Relaxed point defects in Ga7AlP8 (F-43m)

Each is one defect in a periodic cell, named by the atoms that it adds and removes. Nearby atoms may have rearranged, and its site needn't be the most stable one. Unless it was free, the lattice is the bulk crystal's, which may come from another functional.

Mo in place of one Ga atom (Al4Ga27MoP32, charge -2, atomic moments summing to 0.6 μB), loosely relaxed in r2SCAN:
64
Lattice="0 10.912 0 -10.912 0 0 0 0 10.912" pbc="T T T"
Ga -2.712 2.702 0.035
Ga -8.158 2.755 0.007
Ga -5.435 5.478 0.003
Al -0.003 5.452 0.018
Ga -8.21 8.2 0.036
Al -5.46 10.909 0.018
P -1.323 1.296 1.333
P -9.616 9.589 1.333
P -6.821 1.369 1.381
P -9.544 4.092 1.381
P -4.089 4.104 1.368
P -6.808 6.824 1.368
P -1.362 6.827 1.377
P -4.085 9.55 1.377
Ga -2.709 0.024 2.726
Ga -5.453 2.733 2.733
Ga -0.027 2.701 2.724
Ga -8.18 5.46 2.733
Ga -2.721 5.464 2.737
Ga -10.888 8.203 2.726
Ga -5.448 8.192 2.738
Ga -8.211 10.885 2.724
P -9.551 1.361 4.11
P -4.083 1.384 4.1
P -6.82 4.093 4.102
P -1.353 4.104 4.105
P -9.529 6.829 4.1
P -4.095 6.818 4.112
P -6.809 9.559 4.106
P -1.361 9.551 4.103
Ga -5.436 0.014 5.449
Ga -10.898 5.477 5.449
Ga -8.189 2.724 5.462
Ga -2.718 2.733 5.47
Al -5.459 5.454 5.474
Ga -8.18 8.195 5.47
Ga -2.721 8.191 5.466
Al -0.002 10.911 5.476
P -6.794 1.372 6.809
P -1.366 1.368 6.836
P -9.54 4.118 6.809
P -4.086 4.094 6.836
P -6.819 6.826 6.836
P -1.354 6.82 6.822
P -9.544 9.547 6.837
P -4.093 9.559 6.823
Ga -8.161 0.011 8.173
Ga -5.448 2.724 8.203
Ga -10.901 2.752 8.173
Ga -8.188 5.465 8.203
Ga -2.717 5.458 8.197
Ga -5.455 8.195 8.197
Ga -0.027 8.2 8.223
Ga -2.712 10.885 8.223
P -9.465 1.448 9.481
P -4.085 6.828 9.543
P -4.097 1.359 9.564
P -6.794 4.118 9.556
P -1.363 4.09 9.558
P -9.554 6.815 9.564
P -6.822 9.55 9.558
P -1.321 9.591 9.628
Mo -10.837 0.075 10.85
Ga -2.71 8.202 10.9

Mo in place of one Ga atom (Al4Ga27MoP32, atomic moments summing to 0.8 μB), loosely relaxed in r2SCAN:
64
Lattice="0 10.912 0 -10.912 0 0 0 0 10.912" pbc="T T T"
Al -0.006 5.448 0.001
Al -5.464 10.906 0.001
P -6.814 1.372 1.362
P -1.355 1.37 1.367
P -9.54 4.098 1.361
P -4.099 4.102 1.362
P -6.809 6.813 1.362
P -1.37 6.814 1.36
P -4.098 9.542 1.36
P -9.542 9.559 1.362
Ga -8.171 0.018 2.737
Ga -10.891 2.741 2.738
Ga -5.455 2.734 2.723
Ga -8.178 5.458 2.723
Ga -2.734 5.464 2.726
Ga -5.448 8.178 2.727
Ga -0.01 8.175 2.73
Ga -2.74 10.903 2.733
P -9.554 1.357 4.101
P -4.095 1.369 4.088
P -6.823 4.09 4.088
P -1.368 4.098 4.088
P -9.545 6.819 4.086
P -4.1 6.812 4.101
P -6.813 9.545 4.089
P -1.367 9.546 4.092
Ga -8.186 2.726 5.45
Ga -2.725 2.728 5.45
Ga -8.184 8.188 5.449
Ga -2.731 8.182 5.449
Ga -5.456 0.003 5.452
Al -5.464 5.448 5.459
Ga -10.909 5.456 5.452
Al -0.007 10.906 5.461
P -6.82 1.368 6.815
P -1.365 1.367 6.817
P -9.545 4.092 6.816
P -4.089 4.089 6.814
P -6.824 6.823 6.814
P -1.367 6.818 6.815
P -9.544 9.548 6.816
P -4.095 9.546 6.815
Ga -2.744 0.017 8.176
Ga -5.453 2.73 8.178
Ga -0.009 2.739 8.177
Ga -8.183 5.459 8.178
Ga -2.728 5.453 8.178
Ga -10.892 8.167 8.175
Ga -5.46 8.184 8.177
Ga -8.171 10.905 8.176
P -6.816 4.096 9.535
P -1.372 4.093 9.545
P -4.108 6.805 9.533
P -6.818 9.54 9.544
P -1.381 9.528 9.542
P -9.553 1.357 9.56
P -4.108 1.363 9.551
P -9.549 6.805 9.552
Ga -8.171 2.74 10.908
Ga -2.742 2.734 10.91
Ga -5.461 5.451 10.905
Ga -8.177 8.17 10.91
Ga -2.755 8.158 10.906
Mo -0.025 10.891 10.91

Mo in place of one Ga atom (Al4Ga27MoP32, charge +2, atomic moments summing to 0.9 μB), loosely relaxed in r2SCAN:
64
Lattice="0 10.912 0 -10.912 0 0 0 0 10.912" pbc="T T T"
Ga -8.149 2.766 0.046
Ga -2.771 8.141 0.023
Mo -0.031 10.882 0.019
P -1.37 1.398 1.344
P -9.505 9.549 1.341
P -6.804 1.365 1.366
P -9.548 4.11 1.367
P -4.096 4.105 1.36
P -6.804 6.817 1.36
P -1.366 6.812 1.359
P -4.099 9.547 1.358
Ga -5.451 2.747 2.721
Ga -8.165 5.463 2.719
Ga -2.738 5.468 2.724
Ga -5.442 8.176 2.724
Ga -0.03 8.162 2.742
Ga -2.754 10.882 2.747
Ga -8.148 0.044 2.759
Ga -10.868 2.762 2.757
P -9.554 1.357 4.102
P -4.093 1.381 4.083
P -6.817 4.096 4.081
P -1.369 4.101 4.08
P -9.531 6.821 4.08
P -4.099 6.813 4.094
P -6.809 9.543 4.081
P -1.372 9.54 4.094
Ga -5.451 0.004 5.444
Ga -8.177 2.736 5.431
Ga -2.726 2.743 5.441
Ga -10.91 5.464 5.442
Ga -8.17 8.188 5.44
Ga -2.739 8.174 5.444
Al -0.01 10.902 5.447
Al -5.46 5.452 5.45
P -6.827 1.38 6.817
P -1.368 1.364 6.796
P -9.532 4.085 6.817
P -4.09 4.092 6.803
P -6.821 6.823 6.802
P -1.371 6.818 6.813
P -9.547 9.543 6.795
P -4.096 9.542 6.812
Ga -2.761 0.041 8.145
Ga -0.046 2.761 8.136
Ga -10.871 8.153 8.146
Ga -8.152 10.867 8.134
Ga -5.448 2.74 8.165
Ga -8.173 5.466 8.165
Ga -2.737 5.456 8.161
Ga -5.457 8.175 8.161
P -4.107 1.362 9.544
P -6.829 4.084 9.527
P -1.366 4.105 9.537
P -9.55 6.805 9.544
P -4.105 6.808 9.532
P -6.808 9.545 9.536
P -1.385 9.531 9.544
P -9.568 1.334 9.613
Ga -2.767 2.769 10.864
Ga -5.465 5.447 10.895
Al -0.004 5.455 10.909
Ga -8.143 8.144 10.864
Al -5.458 10.908 10.908

Mo in place of one Ga atom (Al4Ga27MoP32, charge +2, atomic moments summing to 0.9 μB), relaxed in HSE06:
64
Lattice="0 10.912 0 -10.912 0 0 0 0 10.912" pbc="T T T"
Ga -8.162 2.753 0.038
Ga -2.766 8.146 0.019
Mo -0.038 10.875 0.024
P -1.357 1.388 1.328
P -9.51 9.568 1.323
P -6.804 1.366 1.358
P -9.547 4.11 1.358
P -4.091 4.098 1.358
P -6.812 6.822 1.358
P -1.365 6.815 1.355
P -4.098 9.548 1.354
Ga -5.452 2.742 2.723
Ga -8.17 5.462 2.721
Ga -2.734 5.464 2.725
Ga -5.446 8.179 2.725
Ga -0.031 8.167 2.736
Ga -2.751 10.883 2.741
Ga -8.147 0.051 2.754
Ga -10.861 2.761 2.752
P -9.556 1.356 4.099
P -4.09 1.375 4.081
P -6.818 4.096 4.084
P -1.369 4.094 4.08
P -9.537 6.826 4.078
P -4.097 6.814 4.093
P -6.815 9.544 4.081
P -1.367 9.547 4.085
Ga -5.454 0.003 5.448
Ga -8.179 2.732 5.436
Ga -2.728 2.737 5.445
Ga 0.001 5.461 5.445
Ga -8.175 8.186 5.444
Ga -2.734 8.179 5.443
Al -0.008 10.903 5.444
Al -5.459 5.453 5.451
P -6.829 1.377 6.818
P -1.36 1.361 6.798
P -9.534 4.082 6.819
P -4.092 4.092 6.806
P -6.821 6.82 6.805
P -1.37 6.824 6.815
P -4.09 9.543 6.814
P -9.55 9.551 6.797
Ga -2.758 0.047 8.147
Ga -0.045 2.755 8.139
Ga -10.863 8.156 8.148
Ga -8.159 10.87 8.139
Ga -5.454 2.737 8.169
Ga -8.176 5.461 8.171
Ga -2.735 5.457 8.165
Ga -5.455 8.177 8.164
P -4.107 1.361 9.545
P -6.832 4.081 9.534
P -1.359 4.104 9.537
P -9.552 6.805 9.546
P -4.103 6.81 9.535
P -6.808 9.552 9.535
P -9.586 1.308 9.635
P -1.375 9.545 9.554
Ga -2.759 2.764 10.858
Ga -5.465 5.447 10.898
Al -0.005 5.456 10.909
Ga -8.147 8.153 10.857
Al -5.457 10.908 10.908

Mo in place of one Ga atom (Al4Ga27MoP32, charge +1, atomic moments summing to 1.7 μB), loosely relaxed in HSE06:
64
Lattice="0 10.912 0 -10.912 0 0 0 0 10.912" pbc="T T T"
Ga -8.179 2.733 0.013
Al -0.006 5.451 0.001
Ga -2.746 8.166 0.012
Al -5.461 10.907 0.001
Mo -0.035 10.877 0.031
P -6.812 1.369 1.358
P -1.367 1.381 1.363
P -9.543 4.1 1.357
P -4.09 4.092 1.36
P -6.821 6.823 1.36
P -1.364 6.818 1.36
P -9.531 9.545 1.363
P -4.095 9.548 1.36
Ga -8.167 0.033 2.74
Ga -10.879 2.746 2.74
Ga -5.453 2.732 2.725
Ga -8.181 5.459 2.725
Ga -2.73 5.46 2.726
Ga -5.452 8.182 2.726
Ga -0.015 8.167 2.741
Ga -2.746 10.897 2.741
P -9.554 1.359 4.103
P -4.095 1.365 4.091
P -6.822 4.09 4.089
P -1.364 4.091 4.086
P -9.547 6.817 4.091
P -4.097 6.815 4.094
P -6.821 9.548 4.086
P -1.365 9.548 4.089
Ga -2.73 2.731 5.45
Ga -8.181 8.182 5.449
Ga -2.73 8.182 5.448
Ga -5.46 0.002 5.456
Ga -8.184 2.728 5.456
Ga -10.91 5.452 5.456
Al -5.461 5.451 5.456
Al -0.006 10.906 5.456
P -6.827 1.362 6.823
P -1.362 1.369 6.808
P -9.55 4.086 6.822
P -4.094 4.09 6.817
P -6.822 6.818 6.817
P -1.364 6.822 6.817
P -4.09 9.548 6.817
P -9.543 9.551 6.808
Ga -2.744 0.033 8.162
Ga -5.46 2.728 8.18
Ga -0.017 2.733 8.175
Ga -8.184 5.453 8.18
Ga -2.73 5.458 8.176
Ga -10.879 8.168 8.162
Ga -5.454 8.182 8.176
Ga -8.179 10.895 8.176
P -4.106 1.358 9.549
P -6.827 4.086 9.545
P -1.362 4.1 9.539
P -9.554 6.806 9.549
P -4.095 6.817 9.543
P -1.368 9.544 9.528
P -6.812 9.55 9.539
P -9.583 1.329 9.579
Ga -2.744 2.745 10.875
Ga -5.46 5.452 10.906
Ga -8.167 8.168 10.874

Mo in place of one Ga atom (Al4Ga27MoP32, atomic moments summing to 0.9 μB), relaxed in HSE06:
64
Lattice="0 10.912 0 -10.912 0 0 0 0 10.912" pbc="T T T"
Ga -2.734 2.732 0.001
Al -0.009 5.45 0.003
Ga -8.179 8.179 -0.001
Al -5.462 10.904 0.003
Mo -0.016 10.9 0.001
P -9.55 9.56 1.35
P -6.816 1.368 1.36
P -1.355 1.359 1.355
P -9.544 4.096 1.358
P -4.098 4.1 1.36
P -6.812 6.815 1.36
P -1.369 6.822 1.359
P -4.09 9.545 1.36
Ga -8.182 0.012 2.726
Ga -2.737 0 2.732
Ga -10.896 2.728 2.726
Ga -5.457 2.732 2.724
Ga -8.182 5.457 2.722
Ga -2.728 5.46 2.725
Ga -5.45 8.184 2.725
Ga -0.004 8.18 2.728
P -9.556 1.355 4.098
P -4.098 1.366 4.091
P -6.824 4.091 4.093
P -1.36 4.09 4.084
P -9.548 6.819 4.087
P -4.094 6.816 4.095
P -1.367 9.546 4.088
P -6.82 9.551 4.085
Ga -2.722 2.725 5.449
Ga -8.187 8.19 5.449
Ga -5.46 0.002 5.454
Ga -8.189 2.723 5.454
Ga -10.91 5.454 5.453
Al -5.46 5.452 5.456
Ga -2.727 8.185 5.454
Al -0.008 10.905 5.457
P -6.82 1.367 6.82
P -1.363 1.362 6.817
P -9.547 4.091 6.82
P -4.091 4.088 6.813
P -6.825 6.82 6.812
P -1.361 6.82 6.819
P -9.548 9.551 6.816
P -4.095 9.55 6.817
Ga -2.735 0.009 8.182
Ga -5.45 2.725 8.184
Ga -0.006 2.732 8.18
Ga -8.187 5.461 8.185
Ga -2.728 5.454 8.179
Ga -10.898 8.179 8.182
Ga -5.459 8.183 8.177
Ga -8.178 10.908 8.18
P -6.824 4.088 9.539
P -1.367 4.094 9.544
P -4.106 6.807 9.538
P -6.816 9.545 9.543
P -9.559 1.351 9.558
P -4.099 1.357 9.556
P -9.555 6.812 9.557
P -1.368 9.542 9.556
Ga -8.183 2.728 10.905
Ga -5.464 5.448 10.903
Ga -2.747 8.166 10.899

Mo in place of one Ga atom (Al4Ga27MoP32, charge -1), relaxed in HSE06:
64
Lattice="0 10.912 0 -10.912 0 0 0 0 10.912" pbc="T T T"
Mo -10.901 0.011 0.002
Al -5.455 0.004 0.014
Ga -2.718 2.722 0.02
Al -10.909 5.457 0.014
Ga -5.447 5.466 0.005
Ga -8.19 8.194 0.02
P -1.339 1.344 1.352
P -6.816 1.372 1.373
P -9.541 4.096 1.373
P -4.087 4.106 1.368
P -6.806 6.826 1.368
P -1.356 6.828 1.372
P -9.568 9.573 1.352
P -4.084 9.556 1.372
Ga -2.719 0.022 2.733
Ga -5.449 2.735 2.728
Ga -0.007 2.722 2.731
Ga -8.178 5.463 2.728
Ga -2.719 5.469 2.733
Ga -10.89 8.194 2.733
Ga -5.444 8.193 2.733
Ga -8.191 10.905 2.731
P -9.547 1.365 4.106
P -4.087 1.377 4.102
P -6.812 4.101 4.098
P -1.354 4.105 4.101
P -9.535 6.825 4.102
P -4.091 6.822 4.106
P -6.807 9.559 4.101
P -1.355 9.557 4.1
Al -10.909 0.004 5.472
Ga -5.446 0.01 5.46
Ga -8.181 2.732 5.457
Ga -2.714 2.733 5.464
Ga -10.903 5.466 5.46
Al -5.453 5.459 5.47
Ga -8.179 8.199 5.464
Ga -2.719 8.194 5.458
P -6.806 1.375 6.82
P -1.357 1.372 6.832
P -9.538 4.106 6.82
P -4.081 4.1 6.828
P -6.813 6.831 6.828
P -1.353 6.826 6.821
P -9.54 9.555 6.832
P -4.087 9.559 6.821
Ga -8.175 0.022 8.191
Ga -10.891 2.737 8.191
Ga -5.444 2.732 8.194
Ga -8.181 5.468 8.194
Ga -2.713 5.463 8.193
Ga -5.449 8.199 8.194
Ga -0.007 8.194 8.204
Ga -2.718 10.906 8.205
P -4.087 6.825 9.55
P -9.542 1.371 9.557
P -4.092 1.365 9.562
P -6.806 4.106 9.552
P -1.356 4.097 9.557
P -9.547 6.82 9.562
P -6.815 9.556 9.557
P -1.34 9.573 9.582
Ga -8.176 2.737 10.906
Ga -2.72 8.193 10.905

Mo in place of one Ga atom (Al4Ga27MoP32, charge -2, atomic moments summing to 0.6 μB), relaxed in HSE06:
64
Lattice="0 10.912 0 -10.912 0 0 0 0 10.912" pbc="T T T"
Al -5.457 0 0.017
Ga -8.165 2.748 0.004
Ga -2.704 2.694 0.047
Ga -5.441 5.472 0.003
Al 0 5.456 0.017
Ga -8.218 8.208 0.047
P -1.316 1.283 1.329
P -9.63 9.597 1.329
P -6.823 1.363 1.38
P -9.549 4.089 1.38
P -4.088 4.103 1.367
P -6.81 6.824 1.367
P -1.358 6.83 1.374
P -4.082 9.554 1.374
Ga -2.707 0.031 2.722
Ga -5.454 2.73 2.731
Ga -0.034 2.694 2.718
Ga -8.182 5.459 2.731
Ga -2.719 5.464 2.733
Ga -10.882 8.205 2.722
Ga -5.448 8.193 2.733
Ga -8.219 10.879 2.718
P -9.55 1.362 4.107
P -4.089 1.38 4.102
P -6.816 4.097 4.101
P -1.353 4.102 4.102
P -9.533 6.824 4.103
P -4.093 6.82 4.109
P -6.811 9.559 4.102
P -1.358 9.555 4.098
Ga -5.44 0.011 5.454
Al -0.001 0 5.473
Ga -8.186 2.726 5.461
Ga -2.717 2.729 5.468
Ga -10.902 5.472 5.454
Al -5.456 5.457 5.472
Ga -8.184 8.195 5.468
Ga -2.718 8.194 5.463
P -6.797 1.371 6.812
P -1.365 1.364 6.838
P -9.541 4.115 6.812
P -4.084 4.096 6.832
P -6.816 6.828 6.832
P -1.352 6.824 6.825
P -9.549 9.547 6.838
P -4.088 9.561 6.825
Ga -8.164 0.012 8.178
Ga -10.901 2.749 8.178
Ga -5.447 2.726 8.2
Ga -8.186 5.465 8.2
Ga -2.716 5.459 8.198
Ga -5.454 8.196 8.198
Ga -0.033 8.208 8.234
Ga -2.704 10.879 8.234
P -9.464 1.449 9.477
P -4.089 6.824 9.547
P -4.093 1.363 9.564
P -6.798 4.114 9.556
P -1.364 4.09 9.565
P -9.55 6.819 9.565
P -6.822 9.549 9.565
P -1.316 9.597 9.645
Mo -10.825 0.087 10.839
Ga -2.708 8.204 10.897

Mo in place of one Ga atom (Al4Ga27MoP32, charge -3), relaxed in HSE06:
64
Lattice="0 10.912 0 -10.912 0 0 0 0 10.912" pbc="T T T"
Ga -5.432 5.48 0.002
Al -0.007 5.456 0.021
Al -5.457 10.906 0.021
Ga -8.168 2.744 0.058
Ga -2.692 2.666 0.075
Ga -8.246 8.221 0.075
P -1.257 1.224 1.271
P -9.687 9.656 1.272
P -6.821 1.351 1.4
P -9.562 4.091 1.4
P -4.089 4.101 1.368
P -6.812 6.823 1.368
P -1.362 6.834 1.377
P -4.078 9.551 1.377
Ga -2.684 0.049 2.698
Ga -5.458 2.728 2.738
Ga -0.06 2.666 2.706
Ga -8.185 5.455 2.737
Ga -2.719 5.46 2.735
Ga -10.863 8.229 2.698
Ga -5.452 8.193 2.735
Ga -8.246 10.853 2.706
P -9.555 1.358 4.11
P -4.08 1.384 4.094
P -6.827 4.085 4.112
P -1.352 4.1 4.105
P -9.528 6.832 4.094
P -4.098 6.814 4.114
P -6.813 9.56 4.105
P -1.361 9.552 4.093
Ga -5.432 0.012 5.448
Ga -10.9 5.48 5.448
Ga -8.199 2.713 5.482
Ga -2.726 2.729 5.472
Al -5.463 5.449 5.477
Ga -8.184 8.187 5.472
Ga -2.718 8.194 5.467
Al -0.007 10.906 5.473
P -6.803 1.349 6.818
P -1.387 1.352 6.835
P -9.564 4.11 6.817
P -4.098 4.086 6.843
P -6.827 6.814 6.842
P -1.352 6.824 6.828
P -9.561 9.526 6.835
P -4.089 9.56 6.828
Ga -5.468 2.714 8.214
Ga -0.045 2.746 8.181
Ga -8.199 5.444 8.214
Ga -2.724 5.455 8.198
Ga -5.458 8.189 8.198
Ga -8.167 10.867 8.181
Ga -0.058 8.221 8.262
Ga -2.692 10.854 8.262
P -9.354 1.558 9.366
P -4.079 6.834 9.542
P -4.095 1.359 9.57
P -6.803 4.11 9.579
P -1.387 4.092 9.577
P -9.554 6.817 9.57
P -6.82 9.526 9.577
P -1.257 9.656 9.701
Mo -10.703 0.209 10.717
Ga -2.683 8.229 10.878

Mo in place of one Ga atom (Al4Ga27MoP32, charge +3), relaxed in HSE06:
64
Lattice="0 10.912 0 -10.912 0 0 0 0 10.912" pbc="T T T"
Ga -5.452 5.46 0.001
Al -0.009 5.459 0.004
Ga -2.762 8.15 0.043
Al -5.454 10.903 0.005
Mo -0.055 10.857 0.05
Ga -8.125 2.787 0.075
P -1.337 1.382 1.334
P -9.53 9.575 1.334
P -6.803 1.358 1.361
P -9.554 4.11 1.361
P -4.09 4.092 1.37
P -6.82 6.822 1.37
P -1.367 6.81 1.363
P -4.102 9.545 1.363
Ga -5.454 2.744 2.731
Ga -8.168 5.458 2.731
Ga -2.739 5.464 2.735
Ga -5.449 8.173 2.735
Ga -8.139 0.061 2.774
Ga -10.852 2.773 2.774
Ga -0.047 8.151 2.757
Ga -2.761 10.865 2.757
P -9.557 1.355 4.108
P -4.09 1.376 4.086
P -6.819 4.093 4.091
P -1.374 4.093 4.086
P -9.537 6.822 4.086
P -4.103 6.81 4.098
P -6.819 9.538 4.086
P -1.367 9.545 4.097
Ga -8.178 2.735 5.443
Ga -0.004 5.46 5.449
Ga -2.739 8.173 5.444
Ga -5.452 10.908 5.449
Al -0.009 10.903 5.45
Ga -2.735 2.744 5.45
Al -5.462 5.451 5.457
Ga -8.168 8.177 5.45
P -6.828 1.38 6.824
P -1.365 1.358 6.8
P -9.533 4.084 6.824
P -4.095 4.093 6.814
P -6.819 6.817 6.814
P -1.375 6.822 6.815
P -9.554 9.547 6.8
P -4.091 9.538 6.814
Ga -2.777 0.059 8.136
Ga -0.077 2.786 8.122
Ga -10.853 8.135 8.136
Ga -8.126 10.835 8.121
Ga -5.447 2.735 8.174
Ga -8.177 5.465 8.174
Ga -2.736 5.458 8.163
Ga -5.454 8.177 8.163
P -6.827 4.085 9.529
P -1.365 4.109 9.549
P -4.091 6.822 9.532
P -6.803 9.547 9.549
P -1.34 9.573 9.526
P -4.112 1.355 9.552
P -9.557 6.8 9.552
P -9.664 1.248 9.662
Ga -2.777 2.772 10.847
Ga -8.14 8.135 10.847

Mn in place of one Ga atom (Al4Ga27MnP32, charge +4, atomic moments summing to 3.6 μB), relaxed in r2SCAN:
64
Lattice="0 10.912 0 -10.912 0 0 0 0 10.912" pbc="T T T"
Ga -8.182 2.731 0.04
Ga -2.727 8.184 0.004
Mn -0.037 10.874 0.022
P -1.339 1.377 1.333
P -9.535 9.573 1.333
P -6.815 1.366 1.379
P -9.546 4.097 1.379
P -4.096 4.094 1.372
P -6.819 6.816 1.372
P -1.364 6.823 1.359
P -4.089 9.547 1.358
Ga -8.162 0.032 2.743
Ga -5.45 2.741 2.728
Ga -10.88 2.75 2.742
Ga -8.171 5.462 2.728
Ga -2.721 5.477 2.72
Ga -5.435 8.191 2.719
Ga -0.009 8.189 2.72
Ga -2.724 10.903 2.719
P -9.552 1.361 4.102
P -4.091 1.364 4.089
P -6.827 4.084 4.095
P -1.375 4.091 4.092
P -9.548 6.821 4.088
P -4.102 6.81 4.091
P -6.822 9.536 4.092
P -1.367 9.546 4.084
Ga -5.449 0.005 5.449
Ga -10.906 5.464 5.45
Ga -2.727 8.186 5.429
Al -10.911 0.002 5.454
Ga -8.179 2.732 5.451
Ga -2.728 2.738 5.451
Al -5.46 5.451 5.454
Ga -8.176 8.184 5.451
P -6.842 1.355 6.838
P -1.376 1.361 6.813
P -9.557 4.07 6.838
P -4.103 4.082 6.82
P -6.83 6.809 6.819
P -1.38 6.819 6.819
P -9.551 9.538 6.813
P -4.093 9.532 6.819
Ga -2.749 0.034 8.159
Ga -5.453 2.731 8.177
Ga -0.039 2.727 8.185
Ga -8.182 5.46 8.176
Ga -2.734 5.456 8.167
Ga -10.876 8.163 8.158
Ga -5.456 8.179 8.166
Ga -8.185 10.873 8.186
P -6.843 4.07 9.55
P -1.381 4.098 9.544
P -4.092 6.821 9.54
P -6.813 9.532 9.545
P -1.349 9.562 9.525
P -9.605 1.307 9.61
P -4.109 1.36 9.552
P -9.552 6.803 9.553
Al -5.463 0.003 10.91
Ga -2.747 2.753 10.876
Al -10.91 5.448 10.91
Ga -5.45 5.462 10.896
Ga -8.159 8.166 10.875

Mn in place of one Ga atom (Al4Ga27MnP32, charge +2, atomic moments summing to 2.3 μB), loosely relaxed in r2SCAN:
64
Lattice="0 10.912 0 -10.912 0 0 0 0 10.912" pbc="T T T"
Ga -8.186 2.726 0.037
Al -0.005 5.452 0
Ga -2.736 8.177 0.01
Al -5.459 10.908 0
Mn -0.039 10.873 0.033
P -1.33 1.372 1.331
P -9.54 9.58 1.331
P -6.811 1.366 1.366
P -9.546 4.101 1.366
P -4.09 4.097 1.373
P -6.816 6.823 1.373
P -1.358 6.828 1.352
P -4.084 9.555 1.353
Ga -8.159 0.038 2.746
Ga -5.452 2.739 2.731
Ga -10.874 2.754 2.747
Ga -8.174 5.46 2.731
Ga -2.726 5.475 2.722
Ga -5.437 8.186 2.722
Ga -0.016 8.179 2.727
Ga -2.733 10.897 2.727
P -9.554 1.358 4.101
P -4.089 1.369 4.085
P -6.827 4.085 4.095
P -1.377 4.098 4.086
P -9.543 6.824 4.085
P -4.101 6.812 4.093
P -6.815 9.535 4.086
P -1.359 9.553 4.079
Ga -2.735 2.739 5.449
Ga -8.173 8.178 5.45
Ga -2.728 8.184 5.431
Ga -5.46 0.012 5.457
Ga -8.185 2.728 5.462
Al -5.462 5.449 5.457
Ga -10.9 5.453 5.457
Al -0.007 10.906 5.456
P -6.838 1.359 6.833
P -1.372 1.365 6.809
P -9.553 4.075 6.833
P -4.102 4.085 6.822
P -6.827 6.81 6.821
P -1.378 6.822 6.81
P -9.548 9.541 6.809
P -4.09 9.534 6.81
Ga -2.75 0.035 8.157
Ga -5.466 2.726 8.181
Ga -0.04 2.724 8.184
Ga -8.185 5.446 8.181
Ga -2.736 5.459 8.167
Ga -10.877 8.163 8.157
Ga -5.453 8.177 8.168
Ga -8.188 10.872 8.184
P -6.836 4.076 9.548
P -1.371 4.101 9.54
P -4.092 6.821 9.537
P -6.811 9.541 9.541
P -1.337 9.575 9.538
P -9.624 1.288 9.624
P -4.101 1.361 9.55
P -9.552 6.809 9.55
Ga -2.746 2.753 10.873
Ga -5.461 5.452 10.897
Ga -8.159 8.165 10.872

Mn in place of one Ga atom (Al4Ga27MnP32, atomic moments summing to 3.7 μB), loosely relaxed in r2SCAN:
64
Lattice="0 10.912 0 -10.912 0 0 0 0 10.912" pbc="T T T"
Ga -10.878 0.02 0.019
Ga -8.175 2.75 0.009
Ga -2.719 2.756 0.01
Al -10.898 5.451 0.015
P -6.813 6.828 1.349
P -6.813 1.362 1.358
P -1.376 1.366 1.39
P -9.55 4.087 1.369
P -4.107 4.108 1.357
P -1.367 6.826 1.357
P -9.532 9.54 1.365
P -4.09 9.545 1.355
Ga -5.453 2.727 2.721
Ga -8.173 5.461 2.705
Ga -2.755 5.49 2.722
Ga -5.45 8.183 2.719
Ga -0.001 8.186 2.721
Ga -8.149 10.893 2.731
Ga -2.74 10.901 2.737
Mn 0.001 2.72 2.761
P -9.536 1.314 4.073
P -4.101 1.362 4.096
P -6.82 4.091 4.081
P -1.414 4.099 4.057
P -9.545 6.817 4.079
P -4.11 6.83 4.103
P -6.8 9.532 4.098
P -1.361 9.544 4.091
Ga -8.182 2.719 5.432
Ga -10.904 5.445 5.43
Ga -2.737 2.742 5.451
Al -5.464 5.452 5.457
Ga -8.181 8.182 5.452
Ga -2.727 8.188 5.452
Al -10.897 10.9 5.455
Ga -5.449 10.907 5.462
P -6.817 1.36 6.819
P -1.355 1.372 6.8
P -9.55 4.08 6.801
P -4.096 4.098 6.825
P -6.821 6.82 6.819
P -1.364 6.815 6.81
P -9.542 9.538 6.827
P -4.078 9.554 6.828
Ga -8.183 0.003 8.184
Ga -2.71 0.022 8.178
Ga -5.449 2.736 8.187
Ga 0 2.727 8.177
Ga -8.189 5.457 8.172
Ga -2.72 5.456 8.182
Ga -10.898 8.181 8.187
Ga -5.451 8.189 8.176
P -9.538 1.378 9.548
P -6.82 4.096 9.535
P -1.353 4.098 9.546
P -9.552 6.811 9.546
P -4.086 6.827 9.539
P -6.815 9.55 9.541
P -4.081 1.364 9.555
P -1.355 9.566 9.552
Al -5.452 0 10.911
Ga -5.459 5.467 10.893
Ga -8.18 8.181 10.894
Ga -2.718 8.193 10.903

Mn in place of one Ga atom (Al4Ga27MnP32, charge -2, atomic moments summing to 3.9 μB), loosely relaxed in r2SCAN:
64
Lattice="0 10.912 0 -10.912 0 0 0 0 10.912" pbc="T T T"
Ga -0.014 0.009 0.003
Ga -8.19 2.748 0.014
Ga -2.723 2.692 0.012
Al -10.893 5.442 0.014
Ga -5.446 5.451 0.002
Ga -8.189 8.178 0.004
Ga -2.721 8.181 0.002
Al -5.467 10.906 0.001
P -4.1 9.544 1.35
P -6.82 1.359 1.365
P -1.347 1.356 1.359
P -9.539 4.103 1.352
P -4.089 4.094 1.362
P -6.809 6.822 1.365
P -1.364 6.813 1.366
P -9.549 9.555 1.358
Ga -2.713 0.009 2.692
Ga -5.453 2.729 2.725
Mn -0.008 2.743 2.708
Ga -8.189 5.441 2.707
Ga -10.906 8.184 2.722
Ga -5.444 8.185 2.722
Ga -8.206 0.015 2.763
Ga -2.721 5.441 2.763
P -9.569 1.381 4.073
P -4.078 1.372 4.083
P -6.82 4.089 4.095
P -1.345 4.094 4.098
P -9.544 6.822 4.09
P -4.108 6.821 4.094
P -6.796 9.551 4.085
P -1.356 9.553 4.087
Al -10.881 0.017 5.435
Ga -5.434 0.009 5.445
Ga -8.203 2.689 5.44
Ga -2.713 2.763 5.446
Ga -0.014 5.452 5.446
Ga -8.176 8.193 5.444
Ga -2.724 8.186 5.442
Al -5.466 5.451 5.459
P -6.795 1.368 6.817
P -1.355 1.368 6.81
P -9.55 4.095 6.809
P -4.1 4.104 6.824
P -6.822 6.824 6.823
P -1.361 6.831 6.822
P -9.54 9.554 6.814
P -4.085 9.552 6.813
Ga -8.175 0.01 8.175
Ga -2.724 0.013 8.176
Ga -10.906 2.732 8.181
Ga -5.444 2.731 8.184
Ga -8.19 5.449 8.184
Ga -2.72 5.451 8.187
Ga -10.899 8.191 8.177
Ga -5.446 8.186 8.179
P -9.544 1.365 9.545
P -4.108 1.358 9.545
P -6.811 4.091 9.543
P -9.555 6.819 9.545
P -4.089 6.819 9.546
P -6.823 9.541 9.542
P -1.362 9.547 9.535
P -1.362 4.089 9.555
